Relaxed surfaces of BaTiN2 (P4/nmm)

Miller indices refer to the conventional cell with roughly a = 4.0 Å, c = 7.9 Å. A slab's termination, or an adsorbate's site, needn't be the most stable one. Unless it was free, the lattice is the bulk crystal's, which may come from another functional.

A (001) slab (4 Ba, 8 N and 4 Ti atoms), relaxed in r2SCAN+rVV10:
16
Lattice="3.977 0 0 0 3.977 0 0 0 29.0759" pbc="T T F"
Ba 0.994 0.994 7.869
N 2.983 2.983 8.112
Ti 2.983 2.983 9.913
N 2.983 0.994 10.547
N 0.994 2.983 10.547
Ti 0.994 0.994 11.18
N 0.994 0.994 12.992
Ba 2.983 2.983 13.191
Ba 0.994 0.994 15.884
N 2.983 2.983 16.084
Ti 2.983 2.983 17.896
N 2.983 0.994 18.529
N 0.994 2.983 18.529
Ti 0.994 0.994 19.163
N 0.994 0.994 20.964
Ba 2.983 2.983 21.207

A (001) slab (6 Ba, 12 N and 6 Ti atoms), relaxed in r2SCAN+rVV10 with the first 8 atoms held:
24
Lattice="3.977 0 0 0 3.977 0 0 0 37.0583" pbc="T T F"
Ba 0.994 0.994 15.882
N 2.983 2.983 16.084
Ti 2.983 2.983 17.895
N 2.983 0.994 18.529
N 0.994 2.983 18.529
Ti 0.994 0.994 19.163
N 0.994 0.994 20.975
Ba 2.983 2.983 21.176
Ba 0.994 0.994 7.869
N 2.983 2.983 8.112
Ti 2.983 2.983 9.913
N 2.983 0.994 10.547
N 0.994 2.983 10.547
Ti 0.994 0.994 11.18
N 0.994 0.994 12.992
Ba 2.983 2.983 13.191
Ba 0.994 0.994 23.867
N 2.983 2.983 24.066
Ti 2.983 2.983 25.878
N 2.983 0.994 26.512
N 0.994 2.983 26.512
Ti 0.994 0.994 27.146
N 0.994 0.994 28.946
Ba 2.983 2.983 29.19
